Relaxed surfaces of NbO2 (I41/a)

Miller indices refer to the conventional cell with roughly a = 13.7 Å, c = 6.0 Å. A slab's termination, or an adsorbate's site, needn't be the most stable one. Unless it was free, the lattice is the bulk crystal's, which may come from another functional.

A (100) slab with H added as an adsorbate (1 H, 32 Nb and 64 O atoms), relaxed in r2SCAN with the first 28 atoms held:
97
Lattice="5.9903 0 0 0 13.728 0 0 0 28.1537" pbc="T T F"
O 2.981 1.727 6.246
O 0.065 8.578 6.248
O 3.013 8.584 6.245
O 5.932 1.721 6.25
Nb 1.444 1.579 7.347
Nb 4.552 8.443 7.342
O 1.489 3.709 7.446
O 4.508 10.572 7.437
O 1.497 13.32 7.446
Nb 4.427 1.876 7.468
O 4.514 3.858 7.476
O 4.501 6.456 7.454
O 1.486 6.613 7.488
Nb 1.568 8.74 7.468
O 1.484 10.721 7.467
O 4.511 13.477 7.478
Nb 2.855 5.156 7.817
Nb 3.143 12.02 7.804
Nb 0.144 5.159 7.942
Nb 5.853 12.023 7.934
O 0.007 1.735 8.854
O 2.967 1.711 8.881
O 3.028 8.589 8.882
O 5.987 8.594 8.852
O 3.041 5.146 9.666
O 2.953 12.01 9.656
O 0.013 5.149 9.768
O 5.982 12.012 9.756
Nb 0.169 1.716 10.872
Nb 5.826 8.577 10.905
O 1.446 0.164 11.008
O 4.519 0.329 10.979
Nb 2.856 1.702 11.023
O 4.498 3.089 10.961
O 1.487 3.262 10.983
O 4.515 7.035 11.002
O 1.493 7.188 10.976
O 1.472 9.972 10.994
O 4.541 10.135 11.007
Nb 3.135 8.587 11.055
Nb 4.398 5.019 11.234
Nb 1.661 5.259 11.233
Nb 4.337 12.128 11.236
Nb 1.605 11.896 11.269
O 0.022 5.1 12.563
O 5.951 12.044 12.609
O 3.05 5.116 12.702
O 2.996 12.003 12.738
O 5.972 1.755 12.875
O 0.049 8.574 12.889
O 2.994 1.736 12.983
O 2.986 8.586 12.986
Nb 1.35 1.633 14.39
Nb 4.644 1.84 14.405
O 1.473 6.638 14.434
Nb 4.631 8.479 14.424
Nb 1.359 8.723 14.433
O 1.614 3.634 14.548
O 4.508 6.502 14.503
O 4.427 3.779 14.599
Nb 0.109 5.109 14.62
O 4.479 10.431 14.567
O 1.485 10.633 14.598
O 1.54 13.471 14.566
O 4.408 13.636 14.622
Nb 2.844 5.187 14.718
Nb 5.805 12.049 14.68
Nb 3.189 12.028 14.771
O 2.968 8.442 15.819
O 2.962 1.792 15.925
O 0.061 1.812 16.018
O 0.011 8.435 15.95
O 0.031 5.233 16.593
O 3.025 5.296 16.641
O 0.191 12.106 16.68
O 2.817 12.078 16.724
Nb 3.135 1.704 17.738
Nb 4.512 11.8 17.731
Nb 2.854 8.474 17.771
O 4.503 9.92 17.759
Nb 5.851 1.697 17.854
Nb 1.507 5.957 17.92
Nb 0.153 8.474 17.919
O 1.513 9.989 18.01
O 4.494 0.255 18.092
O 1.501 0.372 18.149
O 4.496 3.156 18.24
Nb 4.521 5.367 18.241
Nb 1.51 12.081 18.339
O 4.47 7.379 18.473
O 1.532 2.794 18.606
H 1.608 3.625 19.104
O 1.538 7.609 19.097
O 2.939 5.248 19.2
O 0.079 5.257 19.221
O 5.902 11.908 19.246
O 3.094 11.924 19.257

A (100) slab with H added as an adsorbate (1 H, 32 Nb and 64 O atoms), relaxed in r2SCAN with the first 28 atoms held:
97
Lattice="5.9903 0 0 0 13.728 0 0 0 28.1537" pbc="T T F"
O 2.981 1.727 6.246
O 0.065 8.578 6.248
O 3.013 8.584 6.245
O 5.932 1.721 6.25
Nb 1.444 1.579 7.347
Nb 4.552 8.443 7.342
O 1.489 3.709 7.446
O 4.508 10.572 7.437
O 1.497 13.32 7.446
Nb 4.427 1.876 7.468
O 4.514 3.858 7.476
O 4.501 6.456 7.454
O 1.486 6.613 7.488
Nb 1.568 8.74 7.468
O 1.484 10.721 7.467
O 4.511 13.477 7.478
Nb 2.855 5.156 7.817
Nb 3.143 12.02 7.804
Nb 0.144 5.159 7.942
Nb 5.853 12.023 7.934
O 0.007 1.735 8.854
O 2.967 1.711 8.881
O 3.028 8.589 8.882
O 5.987 8.594 8.852
O 3.041 5.146 9.666
O 2.953 12.01 9.656
O 0.013 5.149 9.768
O 5.982 12.012 9.756
Nb 0.169 1.714 10.88
Nb 5.836 8.58 10.911
O 1.49 0.178 11.022
O 4.5 0.331 11.009
Nb 2.858 1.74 11.026
O 4.543 3.103 11.019
O 1.429 3.283 11.037
O 4.592 7.022 11.038
O 1.455 7.191 11.028
O 1.499 9.952 11.015
O 4.505 10.122 11.03
Nb 3.131 8.55 11.074
Nb 4.377 5.039 11.246
Nb 1.675 5.247 11.241
Nb 1.598 11.898 11.231
Nb 4.333 12.121 11.229
O 0.03 5.136 12.638
O 5.977 12.034 12.577
O 2.942 11.993 12.707
O 3.042 5.127 12.759
O 0.01 1.743 12.91
O 5.969 8.602 12.933
O 2.984 1.76 13.023
O 3.021 8.55 13.021
Nb 1.361 1.62 14.415
Nb 4.652 1.833 14.415
Nb 4.626 8.487 14.487
Nb 1.332 8.714 14.451
O 4.484 10.51 14.495
O 1.506 10.653 14.544
Nb 0.147 5.151 14.598
O 1.536 6.703 14.634
Nb 5.867 12.05 14.605
O 1.55 13.417 14.589
O 4.413 13.582 14.612
O 1.566 3.604 14.651
O 4.475 3.755 14.656
Nb 2.836 5.163 14.738
O 4.497 6.531 14.662
Nb 3.158 12.024 14.716
O 2.985 1.704 15.939
O 2.995 8.679 15.875
O 0.049 1.684 16.04
O 0.004 8.694 16.006
O 2.989 11.893 16.643
O 5.971 11.898 16.586
O 0.011 5.127 16.721
O 3.028 5.124 16.749
Nb 3.148 1.779 17.753
Nb 2.882 8.738 17.806
Nb 5.853 1.778 17.878
Nb 1.464 11.215 17.908
O 1.545 7.167 18.029
O 4.513 7.269 18.004
Nb 0.173 8.733 17.976
O 1.508 3.141 18.088
Nb 4.543 5.404 18.084
O 4.493 0.309 18.235
Nb 4.468 11.846 18.244
O 4.5 3.187 18.253
Nb 1.538 5.141 18.256
O 4.485 9.843 18.493
O 1.548 0.703 18.636
O 1.558 9.558 19.144
H 1.63 13.584 19.107
O 0.064 11.942 19.196
O 2.905 11.961 19.209
O 0.01 5.223 19.345
O 3.047 5.211 19.342

A (100) slab with H added as an adsorbate (1 H, 32 Nb and 64 O atoms, net moment 1 μB), relaxed in r2SCAN with the first 28 atoms held:
97
Lattice="5.9903 0 0 0 13.728 0 0 0 28.1537" pbc="T T F"
O 2.981 1.727 6.246
O 0.065 8.578 6.248
O 3.013 8.584 6.245
O 5.932 1.721 6.25
Nb 1.444 1.579 7.347
Nb 4.552 8.443 7.342
O 1.489 3.709 7.446
O 4.508 10.572 7.437
O 1.497 13.32 7.446
Nb 4.427 1.876 7.468
O 4.514 3.858 7.476
O 4.501 6.456 7.454
O 1.486 6.613 7.488
Nb 1.568 8.74 7.468
O 1.484 10.721 7.467
O 4.511 13.477 7.478
Nb 2.855 5.156 7.817
Nb 3.143 12.02 7.804
Nb 0.144 5.159 7.942
Nb 5.853 12.023 7.934
O 0.007 1.735 8.854
O 2.967 1.711 8.881
O 3.028 8.589 8.882
O 5.987 8.594 8.852
O 3.041 5.146 9.666
O 2.953 12.01 9.656
O 0.013 5.149 9.768
O 5.982 12.012 9.756
Nb 0.17 1.707 10.873
Nb 5.818 8.571 10.871
O 1.452 0.152 11.023
O 4.511 0.313 11.008
Nb 2.838 1.707 11.006
O 4.505 3.1 11.006
O 1.459 3.278 11.021
O 4.535 7.015 11.021
O 1.482 7.181 11.002
Nb 3.152 8.571 11.002
O 1.48 9.96 11.013
O 4.537 10.145 11.031
Nb 4.392 5.023 11.267
Nb 1.665 5.25 11.251
Nb 1.602 11.887 11.266
Nb 4.33 12.111 11.261
O 0.035 5.149 12.637
O 5.986 12.014 12.633
O 3.024 5.136 12.759
O 2.948 12 12.765
O 5.966 1.749 12.887
O 5.984 8.584 12.89
O 2.956 1.721 13.011
O 3.035 8.569 13.016
Nb 1.327 1.602 14.39
Nb 4.594 1.843 14.374
Nb 4.634 8.455 14.394
Nb 1.368 8.701 14.37
O 1.538 3.579 14.636
O 4.474 3.755 14.646
Nb 0.159 5.15 14.649
O 1.545 6.71 14.629
O 4.44 10.465 14.626
O 1.522 10.607 14.594
O 1.515 13.416 14.616
O 4.426 13.569 14.595
O 4.479 6.548 14.666
Nb 5.813 12.019 14.659
Nb 2.818 5.147 14.773
Nb 3.14 12.014 14.802
O 2.979 1.702 15.873
O 2.989 8.592 15.875
O 5.943 1.722 15.962
O 0.032 8.594 15.964
O 0.131 11.986 16.621
O 0.026 5.138 16.766
O 2.988 5.13 16.788
O 2.904 12.008 16.776
Nb 2.849 1.698 17.7
Nb 3.117 8.583 17.7
Nb 0.144 1.718 17.817
Nb 5.836 8.564 17.814
O 4.514 0.39 18.12
Nb 4.504 12.149 18.132
O 1.482 0.271 18.212
O 4.47 2.991 18.183
O 1.515 3.156 18.196
Nb 4.537 4.992 18.189
O 4.455 7.124 18.153
O 1.492 7.283 18.191
O 1.465 9.876 18.208
O 4.492 10.036 18.151
Nb 1.38 11.85 18.224
Nb 1.534 5.281 18.298
O 2.984 12.027 19.345
O 0.002 5.144 19.402
O 3.042 5.147 19.401
O 5.909 12.012 19.693
H 5.854 12.026 20.656

A (100) slab with H added as an adsorbate (1 H, 32 Nb and 64 O atoms, net moment 1 μB), relaxed in r2SCAN with the first 28 atoms held:
97
Lattice="5.9903 0 0 0 13.728 0 0 0 28.1537" pbc="T T F"
O 2.981 1.727 6.246
O 0.065 8.578 6.248
O 3.013 8.584 6.245
O 5.932 1.721 6.25
Nb 1.444 1.579 7.347
Nb 4.552 8.443 7.342
O 1.489 3.709 7.446
O 4.508 10.572 7.437
O 1.497 13.32 7.446
Nb 4.427 1.876 7.468
O 4.514 3.858 7.476
O 4.501 6.456 7.454
O 1.486 6.613 7.488
Nb 1.568 8.74 7.468
O 1.484 10.721 7.467
O 4.511 13.477 7.478
Nb 2.855 5.156 7.817
Nb 3.143 12.02 7.804
Nb 0.144 5.159 7.942
Nb 5.853 12.023 7.934
O 0.007 1.735 8.854
O 2.967 1.711 8.881
O 3.028 8.589 8.882
O 5.987 8.594 8.852
O 3.041 5.146 9.666
O 2.953 12.01 9.656
O 0.013 5.149 9.768
O 5.982 12.012 9.756
Nb 0.169 1.709 10.863
Nb 5.836 8.575 10.893
O 1.466 0.164 11.026
O 4.509 0.326 11.005
Nb 2.849 1.721 11
O 4.522 3.1 11.001
O 1.446 3.279 11.016
O 4.567 7.022 11.035
O 1.473 7.184 11.002
O 1.489 9.959 11.025
O 4.527 10.126 11.037
Nb 3.139 8.56 11.057
Nb 4.384 5.03 11.242
Nb 1.675 5.247 11.244
Nb 4.336 12.116 11.241
Nb 1.599 11.895 11.274
O 0.03 5.156 12.626
O 5.953 12.012 12.628
O 2.994 12.01 12.743
O 3.051 5.126 12.751
O 5.982 1.779 12.874
O 0.026 8.554 12.924
O 2.957 1.754 12.993
O 3.005 8.537 13.026
Nb 1.337 1.578 14.368
Nb 4.61 1.823 14.357
Nb 4.652 8.466 14.436
Nb 1.345 8.703 14.455
O 4.453 13.611 14.55
O 1.522 3.615 14.577
O 4.49 3.775 14.622
Nb 0.13 5.154 14.595
O 1.567 6.67 14.639
O 4.43 10.416 14.585
O 1.534 10.594 14.611
O 1.514 13.428 14.553
Nb 2.837 5.132 14.744
O 4.466 6.497 14.656
Nb 5.805 12.003 14.68
Nb 3.19 12.013 14.775
O 2.967 1.745 15.83
O 5.972 1.771 15.946
O 3.006 8.556 15.922
O 5.941 8.521 16.02
O 2.99 5.019 16.728
O 0.095 5.058 16.687
O 0.238 12.084 16.68
O 2.791 12.109 16.73
Nb 2.867 1.712 17.663
O 4.504 10.149 17.692
Nb 4.526 12.126 17.723
Nb 0.152 1.714 17.805
O 4.468 6.987 17.818
Nb 3.185 8.556 17.758
O 4.488 0.402 17.956
Nb 5.831 8.563 17.97
Nb 4.627 5 18.088
O 4.471 2.982 18.158
O 1.514 3.122 18.249
O 1.503 7.253 18.198
O 1.516 9.853 18.227
O 1.52 0.337 18.269
Nb 1.615 5.265 18.262
Nb 1.521 11.836 18.347
O 5.91 12.036 19.242
O 0.04 5.147 19.333
O 3.124 5.158 19.329
O 3.104 12.013 19.256
H 4.605 8.639 19.435

A (100) slab with H added as an adsorbate (1 H, 32 Nb and 64 O atoms, net moment 1 μB), relaxed in r2SCAN with the first 28 atoms held:
97
Lattice="5.9903 0 0 0 13.728 0 0 0 28.1537" pbc="T T F"
O 2.981 1.727 6.246
O 0.065 8.578 6.248
O 3.013 8.584 6.245
O 5.932 1.721 6.25
Nb 1.444 1.579 7.347
Nb 4.552 8.443 7.342
O 1.489 3.709 7.446
O 4.508 10.572 7.437
O 1.497 13.32 7.446
Nb 4.427 1.876 7.468
O 4.514 3.858 7.476
O 4.501 6.456 7.454
O 1.486 6.613 7.488
Nb 1.568 8.74 7.468
O 1.484 10.721 7.467
O 4.511 13.477 7.478
Nb 2.855 5.156 7.817
Nb 3.143 12.02 7.804
Nb 0.144 5.159 7.942
Nb 5.853 12.023 7.934
O 0.007 1.735 8.854
O 2.967 1.711 8.881
O 3.028 8.589 8.882
O 5.987 8.594 8.852
O 3.041 5.146 9.666
O 2.953 12.01 9.656
O 0.013 5.149 9.768
O 5.982 12.012 9.756
Nb 0.161 1.712 10.872
Nb 5.828 8.572 10.871
O 1.396 0.145 11.032
O 4.531 0.316 11.01
Nb 2.846 1.677 11.007
O 4.475 3.098 11.029
O 1.501 3.26 11.03
O 4.492 7.037 11.036
O 1.507 7.189 11.015
Nb 3.142 8.608 11.013
O 1.452 9.967 11.01
O 4.581 10.152 11.026
Nb 1.623 11.903 11.247
Nb 4.314 12.104 11.247
Nb 4.404 5.032 11.289
Nb 1.651 5.249 11.262
O 0.04 5.146 12.658
O 5.967 12.017 12.659
O 3.004 5.136 12.756
O 2.947 11.997 12.774
O 0.005 1.714 12.889
O 0.015 8.629 12.881
O 2.955 1.652 13.016
O 3.048 8.647 13.005
Nb 1.345 1.6 14.402
Nb 4.625 1.837 14.367
Nb 4.672 8.449 14.382
Nb 1.383 8.688 14.372
O 1.534 6.743 14.545
O 1.551 3.551 14.607
O 4.464 3.722 14.575
O 4.482 6.551 14.606
Nb 5.866 12.021 14.608
O 4.432 13.539 14.636
Nb 0.186 5.138 14.722
O 4.476 10.486 14.652
O 1.504 10.653 14.673
O 1.521 13.384 14.688
Nb 2.809 5.147 14.784
Nb 3.151 12.002 14.775
O 3.016 1.697 15.884
O 3.03 8.594 15.855
O 5.935 1.695 15.97
O 0.028 8.608 15.959
O 3.208 5.078 16.743
O 5.766 5.115 16.741
O 2.983 11.991 16.766
O 5.957 12.009 16.75
Nb 2.891 1.714 17.701
Nb 1.5 5.266 17.708
Nb 3.145 8.565 17.68
Nb 0.123 1.694 17.82
Nb 5.855 8.572 17.82
O 1.49 3.194 18.025
O 1.522 7.212 17.971
O 1.539 0.274 18.181
O 4.505 0.403 18.192
O 4.507 7.133 18.237
O 1.533 9.846 18.188
O 4.487 10.023 18.18
Nb 1.421 11.861 18.178
O 4.533 2.982 18.3
Nb 4.433 12.119 18.281
Nb 4.398 5.016 18.383
O 2.846 5.131 19.332
O 0.141 5.173 19.434
O 2.931 11.999 19.383
O 5.968 11.996 19.393
H 0.604 4.645 20.093

A (100) slab with H added as an adsorbate (1 H, 32 Nb and 64 O atoms, net moment 1 μB), relaxed in r2SCAN with the first 28 atoms held:
97
Lattice="5.9903 0 0 0 13.728 0 0 0 28.1537" pbc="T T F"
O 2.981 1.727 6.246
O 0.065 8.578 6.248
O 3.013 8.584 6.245
O 5.932 1.721 6.25
Nb 1.444 1.579 7.347
Nb 4.552 8.443 7.342
O 1.489 3.709 7.446
O 4.508 10.572 7.437
O 1.497 13.32 7.446
Nb 4.427 1.876 7.468
O 4.514 3.858 7.476
O 4.501 6.456 7.454
O 1.486 6.613 7.488
Nb 1.568 8.74 7.468
O 1.484 10.721 7.467
O 4.511 13.477 7.478
Nb 2.855 5.156 7.817
Nb 3.143 12.02 7.804
Nb 0.144 5.159 7.942
Nb 5.853 12.023 7.934
O 0.007 1.735 8.854
O 2.967 1.711 8.881
O 3.028 8.589 8.882
O 5.987 8.594 8.852
O 3.041 5.146 9.666
O 2.953 12.01 9.656
O 0.013 5.149 9.768
O 5.982 12.012 9.756
Nb 0.176 1.711 10.873
Nb 5.827 8.569 10.873
O 1.434 0.148 11.026
O 4.525 0.318 11.007
Nb 2.845 1.694 11.008
O 4.5 3.094 11.015
O 1.479 3.277 11.033
O 4.522 7.022 11.023
O 1.496 7.18 11.011
Nb 3.156 8.584 11.009
O 1.474 9.965 11.009
O 4.557 10.146 11.022
Nb 4.329 12.113 11.242
Nb 4.385 5.022 11.27
Nb 1.674 5.25 11.267
Nb 1.613 11.891 11.26
O 0.005 5.149 12.625
O 5.963 12.011 12.639
O 3.045 5.138 12.763
O 2.974 12.001 12.758
O 0.016 1.734 12.894
O 0.025 8.601 12.893
O 2.963 1.695 13.019
O 3.041 8.601 13.015
Nb 1.363 1.596 14.401
Nb 4.633 1.84 14.374
Nb 4.666 8.466 14.396
Nb 1.397 8.703 14.38
O 1.568 3.612 14.619
O 4.483 3.752 14.59
Nb 0.196 5.158 14.618
O 4.487 6.549 14.61
O 1.589 6.695 14.595
O 4.46 10.442 14.648
O 1.527 10.612 14.649
Nb 5.842 12.013 14.639
O 4.461 13.579 14.639
O 1.518 13.417 14.67
Nb 3.184 12.014 14.767
Nb 2.881 5.149 14.866
O 3.009 1.737 15.876
O 3.012 8.562 15.878
O 5.97 1.761 15.976
O 0.053 8.561 15.974
O 5.878 5.127 16.584
O 3.051 5.144 16.778
O 3.012 12.001 16.781
O 5.979 12.002 16.765
Nb 2.898 1.727 17.702
Nb 3.121 8.559 17.705
Nb 0.14 1.743 17.831
Nb 5.86 8.545 17.832
O 1.518 0.292 18.156
O 4.516 0.424 18.186
O 4.493 3.027 18.222
O 1.569 3.178 18.172
Nb 4.69 5.037 18.227
Nb 1.317 5.243 18.169
O 4.452 7.124 18.225
O 1.515 7.24 18.156
O 1.499 9.854 18.18
O 4.491 9.998 18.193
Nb 1.485 11.868 18.188
Nb 4.492 12.139 18.28
O 0.019 12.01 19.394
O 2.975 12.013 19.386
O 2.976 5.154 19.505
O 0.042 5.137 19.662
H 2.919 5.164 20.464

A (100) slab (32 Nb and 64 O atoms), relaxed in r2SCAN with the first 28 atoms held:
96
Lattice="5.9903 0 0 0 13.728 0 0 0 28.1537" pbc="T T F"
O 2.981 1.727 6.246
O 0.065 8.578 6.248
O 3.013 8.584 6.245
O 5.932 1.721 6.25
Nb 1.444 1.579 7.347
Nb 4.552 8.443 7.342
O 1.489 3.709 7.446
O 4.508 10.572 7.437
O 1.497 13.32 7.446
Nb 4.427 1.876 7.468
O 4.514 3.858 7.476
O 4.501 6.456 7.454
O 1.486 6.613 7.488
Nb 1.568 8.74 7.468
O 1.484 10.721 7.467
O 4.511 13.477 7.478
Nb 2.855 5.156 7.817
Nb 3.143 12.02 7.804
Nb 0.144 5.159 7.942
Nb 5.853 12.023 7.934
O 0.007 1.735 8.854
O 2.967 1.711 8.881
O 3.028 8.589 8.882
O 5.987 8.594 8.852
O 3.041 5.146 9.666
O 2.953 12.01 9.656
O 0.013 5.149 9.768
O 5.982 12.012 9.756
Nb 0.161 1.712 10.88
Nb 5.831 8.572 10.881
O 1.416 0.154 11.045
O 4.521 0.323 11.01
Nb 2.84 1.695 11.013
O 4.491 3.099 11.023
O 1.475 3.269 11.031
O 4.523 7.03 11.027
O 1.491 7.189 11.004
Nb 3.142 8.588 11.028
O 1.464 9.963 11.025
O 4.558 10.137 11.024
Nb 1.666 5.252 11.247
Nb 4.326 12.113 11.237
Nb 4.394 5.03 11.265
Nb 1.617 11.897 11.256
O 0.04 5.169 12.632
O 5.951 12.004 12.638
O 3.015 5.119 12.748
O 2.985 12.008 12.752
O 5.972 1.744 12.905
O 0.011 8.582 12.899
O 2.954 1.694 13.021
O 3.036 8.585 13.012
Nb 1.329 1.61 14.408
Nb 4.591 1.834 14.386
Nb 4.662 8.476 14.415
Nb 1.378 8.692 14.396
O 1.518 3.595 14.622
O 4.496 3.764 14.63
Nb 0.156 5.17 14.64
O 4.463 6.539 14.641
O 1.583 6.708 14.607
O 4.426 10.452 14.626
O 1.532 10.627 14.626
Nb 5.842 12 14.624
O 1.501 13.401 14.648
O 4.468 13.56 14.622
Nb 2.836 5.149 14.774
Nb 3.155 12.018 14.769
O 2.981 1.715 15.882
O 3.002 8.577 15.897
O 5.94 1.721 15.986
O 0.042 8.577 15.997
O 2.995 5.123 16.801
O 0.031 5.155 16.77
O 3 12 16.796
O 5.957 11.997 16.769
Nb 2.852 1.703 17.709
Nb 3.133 8.567 17.718
Nb 0.141 1.709 17.833
Nb 5.844 8.57 17.849
O 1.509 0.25 18.161
O 4.485 0.408 18.197
O 4.472 3.005 18.176
O 1.509 3.154 18.206
Nb 4.571 4.986 18.184
O 4.475 7.113 18.176
O 1.499 7.27 18.21
O 1.512 9.869 18.182
O 4.479 10.018 18.214
Nb 1.431 11.851 18.179
Nb 1.567 5.283 18.312
Nb 4.438 12.147 18.306
O 0.024 5.131 19.407
O 3.064 5.143 19.408
O 2.934 12.01 19.399
O 5.976 12.009 19.404
